Relaxed structures from a DFT study of Ag on Ru's site at the basal ⟨a⟩ edge dislocation in Ru (P63/mmc)

They can include metastable forms and reference structures, such as a clean host or a free molecule. Learned potentials proposed many of the starting structures, and made any amorphous part.

The defect in the dipole's cell (AgRu743), relaxed in PBEsol with the first 500 atoms held:
744
Lattice="41.8698 0 0 0.0729 25.5336 2.3305 0 0 9.3219" pbc="T T T"
Ru 9.901 5.577 0.554
Ru 15.733 1.311 0.733
Ru 7.262 1.406 0.698
Ru 10.095 1.443 0.69
Ru 12.938 1.419 0.696
Ru 16.022 5.474 0.738
Ru 13.245 5.621 0.669
Ru 26.88 0.746 0.822
Ru 29.653 0.678 0.839
Ru 24.102 0.865 0.804
Ru 21.319 1.009 0.784
Ru 18.534 1.159 0.763
Ru 26.981 4.971 0.786
Ru 24.264 5.072 0.781
Ru 21.541 5.201 0.775
Ru 18.815 5.339 0.767
Ru 8.628 3.496 1.405
Ru 11.547 3.532 1.365
Ru 31.076 15.544 1.428
Ru 28.512 15.559 1.446
Ru 20.036 3.173 1.536
Ru 17.249 3.324 1.504
Ru 14.428 3.473 1.461
Ru 25.691 7.139 1.548
Ru 28.376 7.061 1.546
Ru 28.44 11.312 1.517
Ru 25.809 11.398 1.529
Ru 23.187 11.537 1.545
Ru 25.926 15.669 1.498
Ru 23.345 15.846 1.531
Ru 28.304 2.821 1.577
Ru 25.554 2.906 1.566
Ru 22.799 3.031 1.552
Ru 23.013 7.254 1.551
Ru 20.35 7.39 1.56
Ru 17.712 7.539 1.58
Ru 15.136 7.723 1.636
Ru 20.576 11.691 1.563
Ru 17.971 11.848 1.583
Ru 15.368 11.998 1.605
Ru 7.533 12.089 1.621
Ru 10.146 12.115 1.636
Ru 12.755 12.094 1.623
Ru 20.738 16.004 1.55
Ru 18.112 16.15 1.561
Ru 4.835 16.262 1.568
Ru 7.493 16.35 1.574
Ru 15.468 16.273 1.569
Ru 10.153 16.38 1.577
Ru 12.812 16.356 1.575
Ru 12.62 7.874 1.74
Ru 10.159 7.818 1.769
Ru 11.422 5.6 2.842
Ru 8.68 5.588 2.918
Ru 28.592 17.646 2.932
Ru 31.086 17.719 2.886
Ru 33.555 17.657 2.933
Ru 8.665 1.425 3.028
Ru 11.523 1.447 3.008
Ru 14.332 1.374 3.049
Ru 28.467 13.443 3.032
Ru 26.085 17.808 3.018
Ru 36.075 17.835 3.034
Ru 25.491 0.802 3.143
Ru 22.711 0.936 3.125
Ru 19.927 1.083 3.104
Ru 17.135 1.235 3.081
Ru 28.34 4.937 3.118
Ru 25.622 5.018 3.114
Ru 22.904 5.135 3.109
Ru 20.179 5.269 3.102
Ru 17.424 5.408 3.087
Ru 14.637 5.551 3.055
Ru 28.409 9.181 3.082
Ru 25.753 9.265 3.088
Ru 23.11 9.389 3.096
Ru 20.483 9.535 3.108
Ru 17.877 9.694 3.126
Ru 25.853 13.541 3.052
Ru 23.251 13.691 3.074
Ru 20.646 13.848 3.094
Ru 18.035 14.002 3.112
Ru 15.413 14.139 3.127
Ru 7.516 14.218 3.138
Ru 12.781 14.225 3.141
Ru 10.149 14.255 3.145
Ru 23.505 17.998 3.076
Ru 38.666 18.003 3.083
Ru 20.871 18.149 3.099
Ru 41.309 18.143 3.099
Ru 2.106 18.274 3.105
Ru 18.208 18.285 3.106
Ru 4.784 18.389 3.108
Ru 15.529 18.399 3.109
Ru 7.47 18.469 3.11
Ru 10.157 18.503 3.111
Ru 12.845 18.476 3.11
Ru 23.964 22.217 3.147
Ru 21.185 22.365 3.122
Ru 1.918 22.499 3.104
Ru 18.419 22.509 3.104
Ru 4.67 22.621 3.091
Ru 15.664 22.633 3.09
Ru 7.418 22.709 3.08
Ru 10.166 22.745 3.076
Ru 12.916 22.717 3.08
Ru 28.269 0.706 3.165
Ru 15.295 9.866 3.158
Ru 7.577 9.971 3.202
Ru 10.145 9.992 3.228
Ru 12.716 9.982 3.209
Ru 26.804 22.048 3.212
Ru 35.439 22.073 3.187
Ru 29.651 22.044 3.258
Ru 32.563 22.01 3.283
Ru 10.095 3.496 3.707
Ru 12.965 3.523 3.729
Ru 15.847 3.402 3.819
Ru 7.219 3.535 3.766
Ru 29.798 15.538 3.765
Ru 32.359 15.541 3.765
Ru 27.219 15.601 3.803
Ru 24.638 15.758 3.849
Ru 6.004 24.78 3.836
Ru 14.339 24.794 3.835
Ru 8.776 24.852 3.818
Ru 11.563 24.857 3.816
Ru 26.929 2.857 3.902
Ru 24.178 2.965 3.89
Ru 21.42 3.101 3.875
Ru 18.645 3.248 3.851
Ru 27.032 7.095 3.877
Ru 24.351 7.192 3.88
Ru 21.679 7.32 3.885
Ru 19.028 7.463 3.896
Ru 16.419 7.627 3.931
Ru 27.124 11.348 3.852
Ru 24.496 11.463 3.868
Ru 21.881 11.614 3.884
Ru 19.273 11.769 3.903
Ru 16.671 11.926 3.925
Ru 14.065 12.057 3.946
Ru 22.046 15.927 3.871
Ru 19.427 16.079 3.886
Ru 3.511 16.205 3.895
Ru 16.792 16.215 3.895
Ru 6.163 16.311 3.901
Ru 14.141 16.321 3.902
Ru 8.823 16.374 3.906
Ru 11.482 16.376 3.906
Ru 25.163 20.055 3.914
Ru 37.018 20.067 3.911
Ru 22.414 20.2 3.89
Ru 39.795 20.197 3.889
Ru 0.649 20.329 3.881
Ru 19.677 20.339 3.882
Ru 3.369 20.455 3.876
Ru 16.955 20.466 3.876
Ru 6.086 20.557 3.871
Ru 8.803 20.618 3.868
Ru 11.521 20.618 3.868
Ru 14.239 20.567 3.871
Ru 25.485 24.225 3.919
Ru 22.684 24.381 3.895
Ru 19.899 24.53 3.872
Ru 17.116 24.674 3.852
Ru 13.884 7.835 4.021
Ru 8.841 12.116 3.961
Ru 11.449 12.112 3.962
Ru 34.244 19.921 3.964
Ru 28.156 19.956 4.011
Ru 28.278 24.123 3.964
Ru 31.118 24.094 3.968
Ru 8.9 7.882 4.086
Ru 11.399 7.853 4.086
Ru 30.942 19.965 4.109
Ru 10.269 5.571 5.209
Ru 29.826 17.681 5.232
Ru 32.326 17.655 5.23
Ru 13.051 5.58 5.301
Ru 27.34 17.704 5.299
Ru 34.816 17.721 5.333
Ru 21.319 1.009 5.445
Ru 18.533 1.158 5.423
Ru 15.732 1.314 5.398
Ru 7.263 1.408 5.362
Ru 10.099 1.441 5.35
Ru 12.938 1.415 5.354
Ru 26.981 4.971 5.446
Ru 24.264 5.072 5.442
Ru 21.542 5.2 5.436
Ru 18.805 5.34 5.428
Ru 16.055 5.485 5.403
Ru 27.08 9.217 5.416
Ru 24.429 9.324 5.422
Ru 21.794 9.461 5.431
Ru 19.177 9.613 5.447
Ru 29.773 13.424 5.356
Ru 27.157 13.481 5.372
Ru 24.552 13.614 5.393
Ru 21.949 13.77 5.415
Ru 19.341 13.926 5.434
Ru 24.804 17.913 5.388
Ru 37.364 17.922 5.394
Ru 22.193 18.076 5.422
Ru 39.986 18.074 5.423
Ru 0.77 18.21 5.434
Ru 19.542 18.219 5.433
Ru 3.444 18.335 5.437
Ru 16.87 18.346 5.438
Ru 6.126 18.435 5.439
Ru 14.188 18.442 5.44
Ru 8.813 18.493 5.441
Ru 11.502 18.498 5.441
Ru 0.54 22.431 5.442
Ru 19.799 22.439 5.442
Ru 3.295 22.563 5.428
Ru 17.041 22.574 5.428
Ru 6.044 22.671 5.416
Ru 8.793 22.734 5.408
Ru 11.54 22.739 5.406
Ru 14.29 22.681 5.415
Ru 26.879 0.745 5.482
Ru 29.655 0.68 5.501
Ru 24.102 0.865 5.465
Ru 16.585 9.782 5.469
Ru 14.003 9.938 5.516
Ru 16.725 14.076 5.45
Ru 6.198 14.183 5.463
Ru 8.833 14.246 5.474
Ru 14.098 14.19 5.466
Ru 11.465 14.251 5.474
Ru 25.371 22.137 5.498
Ru 36.843 22.145 5.501
Ru 22.573 22.291 5.466
Ru 8.864 9.995 5.552
Ru 11.425 9.997 5.553
Ru 28.251 22.013 5.587
Ru 31.119 22.04 5.611
Ru 33.997 21.997 5.553
Ru 8.654 3.524 6.037
Ru 11.563 3.492 6.06
Ru 14.411 3.491 6.104
Ru 31.078 15.544 6.089
Ru 28.507 15.555 6.109
Ru 10.173 24.868 6.145
Ru 28.303 2.821 6.237
Ru 25.555 2.905 6.227
Ru 22.8 3.03 6.213
Ru 20.034 3.174 6.195
Ru 17.253 3.323 6.17
Ru 25.691 7.139 6.209
Ru 28.375 7.061 6.207
Ru 23.013 7.254 6.212
Ru 20.35 7.39 6.219
Ru 17.717 7.541 6.242
Ru 28.44 11.312 6.177
Ru 25.809 11.4 6.19
Ru 23.187 11.538 6.206
Ru 20.576 11.691 6.224
Ru 17.971 11.849 6.244
Ru 25.928 15.674 6.16
Ru 23.345 15.846 6.192
Ru 20.739 16.005 6.21
Ru 18.112 16.15 6.222
Ru 4.835 16.262 6.229
Ru 7.493 16.349 6.235
Ru 15.468 16.273 6.23
Ru 10.152 16.38 6.238
Ru 12.812 16.356 6.235
Ru 23.795 20.131 6.23
Ru 38.414 20.13 6.224
Ru 21.04 20.27 6.215
Ru 41.158 20.264 6.215
Ru 2.01 20.394 6.209
Ru 18.316 20.404 6.209
Ru 4.727 20.509 6.204
Ru 15.597 20.52 6.204
Ru 7.445 20.594 6.2
Ru 10.162 20.626 6.198
Ru 12.879 20.6 6.2
Ru 24.083 24.305 6.236
Ru 21.291 24.456 6.213
Ru 18.507 24.604 6.193
Ru 4.617 24.726 6.174
Ru 15.727 24.736 6.174
Ru 7.388 24.823 6.159
Ru 12.949 24.831 6.153
Ru 15.139 7.734 6.302
Ru 15.369 11.998 6.266
Ru 7.533 12.088 6.28
Ru 10.145 12.115 6.297
Ru 12.755 12.094 6.286
Ru 26.579 19.988 6.261
Ru 35.618 19.996 6.271
Ru 29.694 24.09 6.309
Ru 32.552 24.109 6.29
Ru 26.886 24.164 6.268
Ru 10.139 7.82 6.431
Ru 12.633 7.89 6.387
Ru 32.526 19.946 6.404
Ru 29.79 19.934 6.478
Ru 8.727 5.606 7.514
Ru 31.066 17.72 7.548
Ru 11.46 5.591 7.553
Ru 33.562 17.645 7.607
Ru 28.604 17.662 7.579
Ru 17.135 1.237 7.741
Ru 8.673 1.441 7.674
Ru 11.529 1.432 7.689
Ru 14.325 1.382 7.705
Ru 14.614 5.551 7.693
Ru 28.409 9.181 7.743
Ru 25.753 9.266 7.749
Ru 28.466 13.443 7.695
Ru 25.854 13.541 7.713
Ru 23.251 13.691 7.735
Ru 26.087 17.817 7.684
Ru 36.074 17.832 7.694
Ru 23.509 18.001 7.739
Ru 38.669 18.001 7.742
Ru 7.418 22.709 7.742
Ru 10.167 22.744 7.737
Ru 12.915 22.716 7.74
Ru 28.265 0.705 7.822
Ru 25.493 0.8 7.807
Ru 22.712 0.935 7.785
Ru 19.926 1.083 7.765
Ru 28.34 4.937 7.779
Ru 25.622 5.018 7.775
Ru 22.904 5.135 7.77
Ru 20.178 5.269 7.763
Ru 17.427 5.41 7.752
Ru 23.109 9.389 7.757
Ru 20.483 9.535 7.768
Ru 17.878 9.694 7.788
Ru 15.296 9.871 7.82
Ru 20.646 13.849 7.755
Ru 18.035 14.002 7.772
Ru 15.413 14.14 7.789
Ru 7.516 14.219 7.8
Ru 12.781 14.225 7.801
Ru 10.149 14.255 7.806
Ru 20.871 18.149 7.758
Ru 41.309 18.143 7.761
Ru 2.105 18.275 7.767
Ru 18.207 18.285 7.767
Ru 4.785 18.389 7.769
Ru 15.53 18.399 7.77
Ru 7.469 18.47 7.771
Ru 10.158 18.503 7.772
Ru 12.845 18.476 7.771
Ru 23.968 22.215 7.813
Ru 21.182 22.366 7.782
Ru 1.919 22.499 7.765
Ru 18.419 22.508 7.765
Ru 4.671 22.622 7.751
Ru 15.664 22.633 7.752
Ru 7.572 9.978 7.861
Ru 10.147 9.992 7.889
Ru 12.711 9.979 7.872
Ru 32.588 22.04 7.914
Ru 26.789 22.065 7.855
Ru 35.429 22.061 7.863
Ru 29.669 22.006 7.952
Ru 7.233 3.523 8.403
Ru 10.09 3.501 8.373
Ru 12.978 3.547 8.415
Ru 29.799 15.545 8.422
Ru 32.359 15.534 8.429
Ru 21.419 3.101 8.536
Ru 18.647 3.249 8.515
Ru 15.836 3.402 8.469
Ru 27.032 7.094 8.539
Ru 24.351 7.193 8.541
Ru 21.679 7.32 8.545
Ru 27.124 11.346 8.514
Ru 24.496 11.464 8.529
Ru 21.881 11.613 8.545
Ru 27.218 15.601 8.463
Ru 24.641 15.761 8.508
Ru 22.045 15.927 8.533
Ru 19.428 16.078 8.547
Ru 39.789 20.197 8.549
Ru 0.649 20.33 8.542
Ru 19.678 20.338 8.543
Ru 3.37 20.455 8.537
Ru 16.956 20.466 8.537
Ru 6.086 20.557 8.532
Ru 8.803 20.615 8.529
Ru 11.521 20.622 8.529
Ru 14.238 20.566 8.532
Ru 19.899 24.531 8.533
Ru 17.116 24.675 8.513
Ru 6.003 24.781 8.498
Ru 8.778 24.85 8.479
Ru 14.338 24.793 8.495
Ru 11.565 24.858 8.479
Ru 26.929 2.857 8.563
Ru 24.178 2.964 8.551
Ru 19.03 7.463 8.559
Ru 16.42 7.631 8.595
Ru 19.273 11.769 8.564
Ru 16.671 11.928 8.587
Ru 8.841 12.112 8.62
Ru 11.449 12.118 8.625
Ru 14.064 12.053 8.607
Ru 3.511 16.204 8.556
Ru 16.792 16.216 8.557
Ru 6.163 16.312 8.562
Ru 14.141 16.32 8.564
Ru 8.823 16.373 8.567
Ru 11.483 16.377 8.567
Ru 27.972 19.916 8.646
Ru 34.109 19.956 8.64
Ru 25.195 20.064 8.578
Ru 37.046 20.061 8.569
Ru 22.405 20.2 8.551
Ru 28.279 24.119 8.621
Ru 31.122 24.092 8.628
Ru 25.484 24.228 8.584
Ru 22.684 24.38 8.554
Ru 13.888 7.837 8.66
Ru 8.905 7.877 8.739
Ru 11.405 7.865 8.753
Ru 31.312 19.96 8.766
Ru 29.821 17.669 9.887
Ru 32.321 17.66 9.899
Ru 29.773 13.418 10.015
Ru 27.158 13.485 10.033
Ru 27.336 17.702 9.981
Ru 34.813 17.72 9.978
Ru 24.803 17.91 10.046
Ru 27.08 9.218 10.076
Ru 24.429 9.323 10.083
Ru 21.794 9.461 10.093
Ru 19.177 9.613 10.107
Ru 16.581 9.779 10.133
Ru 24.551 13.611 10.053
Ru 21.949 13.771 10.076
Ru 19.341 13.926 10.095
Ru 16.725 14.075 10.112
Ru 6.198 14.181 10.124
Ru 8.833 14.248 10.134
Ru 11.465 14.249 10.136
Ru 14.098 14.192 10.126
Ru 37.364 17.924 10.055
Ru 22.192 18.076 10.081
Ru 39.985 18.074 10.086
Ru 0.77 18.21 10.094
Ru 19.542 18.219 10.095
Ru 3.444 18.335 10.098
Ru 16.87 18.346 10.099
Ru 6.126 18.434 10.101
Ru 14.188 18.444 10.101
Ru 8.813 18.495 10.102
Ru 11.502 18.497 10.102
Ru 22.571 22.291 10.124
Ru 0.54 22.431 10.102
Ru 19.8 22.439 10.104
Ru 3.295 22.563 10.089
Ru 17.041 22.575 10.089
Ru 6.044 22.671 10.077
Ru 8.793 22.735 10.068
Ru 11.541 22.739 10.069
Ru 14.289 22.68 10.076
Ru 14.004 9.938 10.177
Ru 8.863 10.001 10.21
Ru 11.424 9.991 10.218
Ru 28.238 21.991 10.223
Ru 33.982 22.011 10.238
Ru 25.381 22.137 10.17
Ru 36.852 22.145 10.153
Ru 31.124 22.035 10.268
Ru 4.617 24.724 10.837
Ru 15.725 24.739 10.833
Ru 7.392 24.823 10.816
Ru 12.953 24.833 10.817
Ru 10.167 24.869 10.807
Ru 26.602 19.988 10.945
Ru 35.639 19.993 10.914
Ru 23.791 20.129 10.887
Ru 38.411 20.131 10.888
Ru 21.041 20.27 10.877
Ru 41.159 20.264 10.876
Ru 2.01 20.394 10.87
Ru 18.316 20.404 10.87
Ru 4.728 20.509 10.865
Ru 15.597 20.52 10.865
Ru 7.445 20.593 10.861
Ru 10.162 20.626 10.859
Ru 12.88 20.6 10.861
Ru 26.892 24.157 10.934
Ru 24.082 24.303 10.898
Ru 21.292 24.456 10.874
Ru 18.506 24.604 10.854
Ru 29.687 24.105 10.951
Ru 32.544 24.093 10.967
Ru 29.75 19.946 11.086
Ru 32.478 19.928 11.131
Ru 4.472 1.297 0.74
Ru 4.175 5.47 0.748
Ru 7.104 5.578 0.681
Ru 32.439 0.683 0.839
Ru 35.213 0.748 0.819
Ru 37.988 0.863 0.804
Ru 40.769 1.003 0.785
Ru 1.679 1.147 0.762
Ru 29.698 4.915 0.788
Ru 32.414 4.919 0.787
Ru 35.133 4.974 0.784
Ru 37.847 5.066 0.784
Ru 40.573 5.192 0.779
Ru 1.43 5.333 0.766
Ru 0.193 3.166 1.537
Ru 2.966 3.309 1.513
Ru 5.789 3.47 1.456
Ru 31.063 7.032 1.546
Ru 33.748 7.064 1.546
Ru 36.448 7.144 1.55
Ru 39.115 7.255 1.547
Ru 31.072 11.28 1.511
Ru 33.704 11.316 1.517
Ru 36.337 11.408 1.53
Ru 38.963 11.541 1.547
Ru 33.65 15.555 1.456
Ru 36.23 15.685 1.505
Ru 38.817 15.852 1.535
Ru 41.43 15.999 1.55
Ru 31.05 2.79 1.58
Ru 33.798 2.823 1.575
Ru 36.545 2.905 1.565
Ru 39.3 3.031 1.555
Ru 41.77 7.388 1.556
Ru 2.555 7.53 1.575
Ru 5.15 7.698 1.621
Ru 41.58 11.69 1.56
Ru 2.318 11.838 1.58
Ru 4.921 11.984 1.602
Ru 2.19 16.14 1.56
Ru 7.664 7.888 1.708
Ru 5.6 5.536 3.047
Ru 31.077 13.42 3.021
Ru 33.688 13.447 3.037
Ru 36.599 0.801 3.143
Ru 39.378 0.937 3.124
Ru 0.289 1.074 3.104
Ru 3.073 1.222 3.083
Ru 5.876 1.365 3.051
Ru 31.056 4.909 3.119
Ru 33.771 4.939 3.115
Ru 36.485 5.016 3.109
Ru 39.208 5.136 3.116
Ru 0.068 5.263 3.099
Ru 2.808 5.401 3.091
Ru 31.068 9.156 3.079
Ru 33.726 9.184 3.08
Ru 36.383 9.275 3.084
Ru 39.032 9.39 3.1
Ru 41.666 9.537 3.102
Ru 2.408 9.681 3.12
Ru 36.301 13.552 3.053
Ru 38.905 13.693 3.077
Ru 41.515 13.848 3.094
Ru 2.26 13.992 3.111
Ru 4.883 14.128 3.126
Ru 38.251 22.215 3.148
Ru 41.029 22.36 3.12
Ru 31.044 0.667 3.172
Ru 33.828 0.708 3.159
Ru 4.993 9.849 3.151
Ru 4.376 3.386 3.817
Ru 37.755 7.195 3.849
Ru 29.757 11.286 3.843
Ru 32.388 11.289 3.843
Ru 34.941 15.61 3.811
Ru 29.678 2.797 3.911
Ru 32.424 2.799 3.91
Ru 35.17 2.86 3.901
Ru 37.917 2.956 3.884
Ru 40.684 3.089 3.87
Ru 1.577 3.239 3.857
Ru 29.719 7.038 3.876
Ru 32.405 7.041 3.875
Ru 35.09 7.097 3.88
Ru 40.47 7.321 3.853
Ru 1.239 7.457 3.897
Ru 3.861 7.608 3.92
Ru 35.021 11.351 3.854
Ru 37.651 11.48 3.862
Ru 40.275 11.624 3.878
Ru 1.016 11.763 3.9
Ru 3.619 11.914 3.921
Ru 6.226 12.043 3.941
Ru 37.519 15.777 3.852
Ru 40.121 15.931 3.874
Ru 0.873 16.073 3.886
Ru 36.746 24.233 3.919
Ru 39.541 24.378 3.894
Ru 0.451 24.522 3.873
Ru 3.229 24.662 3.855
Ru 6.408 7.81 3.983
Ru 33.953 24.123 3.956
Ru 40.771 1.001 5.444
Ru 1.68 1.146 5.425
Ru 4.473 1.295 5.398
Ru 29.697 4.918 5.449
Ru 35.127 4.968 5.444
Ru 37.831 5.021 5.432
Ru 40.591 5.151 5.427
Ru 1.431 5.328 5.428
Ru 4.202 5.464 5.408
Ru 6.976 5.612 5.356
Ru 29.738 9.161 5.41
Ru 32.397 9.159 5.412
Ru 35.055 9.227 5.414
Ru 37.7 9.382 5.411
Ru 40.363 9.521 5.419
Ru 1.106 9.61 5.443
Ru 32.38 13.419 5.356
Ru 34.995 13.493 5.375
Ru 37.603 13.623 5.394
Ru 40.211 13.776 5.415
Ru 0.953 13.921 5.434
Ru 3.571 14.062 5.448
Ru 32.44 0.681 5.499
Ru 35.211 0.748 5.482
Ru 37.987 0.862 5.463
Ru 32.414 4.917 5.45
Ru 3.705 9.76 5.465
Ru 6.281 9.925 5.505
Ru 39.644 22.29 5.46
Ru 5.782 3.459 6.131
Ru 33.645 15.563 6.115
Ru 31.05 2.79 6.241
Ru 33.797 2.822 6.238
Ru 36.539 2.899 6.227
Ru 39.3 3.028 6.212
Ru 0.199 3.16 6.198
Ru 2.97 3.311 6.17
Ru 31.057 7.032 6.207
Ru 33.762 7.065 6.205
Ru 36.4 7.138 6.204
Ag 39.114 7.255 6.212
Ru 41.816 7.387 6.216
Ru 2.546 7.529 6.23
Ru 31.071 11.28 6.172
Ru 33.704 11.318 6.178
Ru 36.332 11.413 6.19
Ru 38.962 11.545 6.206
Ru 41.584 11.698 6.221
Ru 2.319 11.838 6.24
Ru 36.231 15.687 6.166
Ru 38.817 15.842 6.195
Ru 41.43 16.003 6.211
Ru 2.19 16.139 6.222
Ru 38.146 24.302 6.235
Ru 40.931 24.447 6.214
Ru 1.841 24.591 6.194
Ru 5.153 7.694 6.282
Ru 4.922 11.985 6.263
Ru 35.34 24.164 6.268
Ru 7.67 7.878 6.381
Ru 3.073 1.221 7.744
Ru 5.873 1.362 7.714
Ru 5.579 5.539 7.726
Ru 31.068 9.155 7.739
Ru 33.728 9.187 7.743
Ru 36.39 9.266 7.746
Ru 31.075 13.42 7.682
Ru 33.688 13.446 7.696
Ru 36.301 13.545 7.715
Ru 38.906 13.7 7.739
Ru 31.049 0.666 7.833
Ru 33.825 0.709 7.824
Ru 36.599 0.807 7.803
Ru 39.378 0.932 7.786
Ru 0.288 1.079 7.765
Ru 31.057 4.91 7.779
Ru 33.772 4.937 7.779
Ru 36.493 5.022 7.773
Ru 39.211 5.085 7.789
Ru 0.058 5.267 7.763
Ru 2.81 5.399 7.752
Ru 39.031 9.451 7.772
Ru 41.661 9.527 7.765
Ru 2.407 9.685 7.783
Ru 4.992 9.845 7.811
Ru 41.515 13.841 7.757
Ru 2.26 13.991 7.771
Ru 4.884 14.127 7.787
Ru 38.255 22.217 7.805
Ru 41.028 22.356 7.781
Ru 40.683 3.089 8.542
Ru 1.577 3.241 8.515
Ru 4.368 3.386 8.487
Ru 29.719 7.039 8.538
Ru 32.405 7.039 8.536
Ru 35.089 7.098 8.535
Ru 1.242 7.456 8.549
Ru 29.757 11.287 8.504
Ru 32.387 11.287 8.505
Ru 35.023 11.35 8.512
Ru 37.649 11.479 8.535
Ru 40.275 11.623 8.547
Ru 34.94 15.61 8.471
Ru 37.522 15.772 8.514
Ru 40.12 15.931 8.534
Ru 0.873 16.07 8.547
Ru 0.45 24.518 8.534
Ru 3.23 24.662 8.516
Ru 29.677 2.797 8.571
Ru 32.423 2.799 8.571
Ru 35.173 2.862 8.561
Ru 37.918 2.957 8.556
Ru 37.758 7.193 8.572
Ru 40.468 7.322 8.578
Ru 3.86 7.607 8.583
Ru 1.014 11.761 8.56
Ru 3.62 11.912 8.582
Ru 6.224 12.047 8.604
Ru 33.954 24.126 8.622
Ru 36.746 24.228 8.578
Ru 39.542 24.385 8.555
Ru 6.411 7.81 8.658
Ru 32.38 13.423 10.019
Ru 34.997 13.487 10.035
Ru 29.738 9.159 10.072
Ru 32.398 9.162 10.071
Ru 35.058 9.222 10.074
Ru 37.71 9.336 10.084
Ru 40.351 9.469 10.093
Ru 1.103 9.607 10.102
Ru 3.702 9.762 10.124
Ru 37.604 13.623 10.058
Ru 40.21 13.774 10.079
Ru 0.952 13.919 10.094
Ru 3.57 14.062 10.11
Ru 39.642 22.287 10.124
Ru 6.284 9.922 10.166
Ru 35.345 24.167 10.926
Ru 38.146 24.303 10.896
Ru 40.931 24.446 10.875
Ru 1.84 24.593 10.855
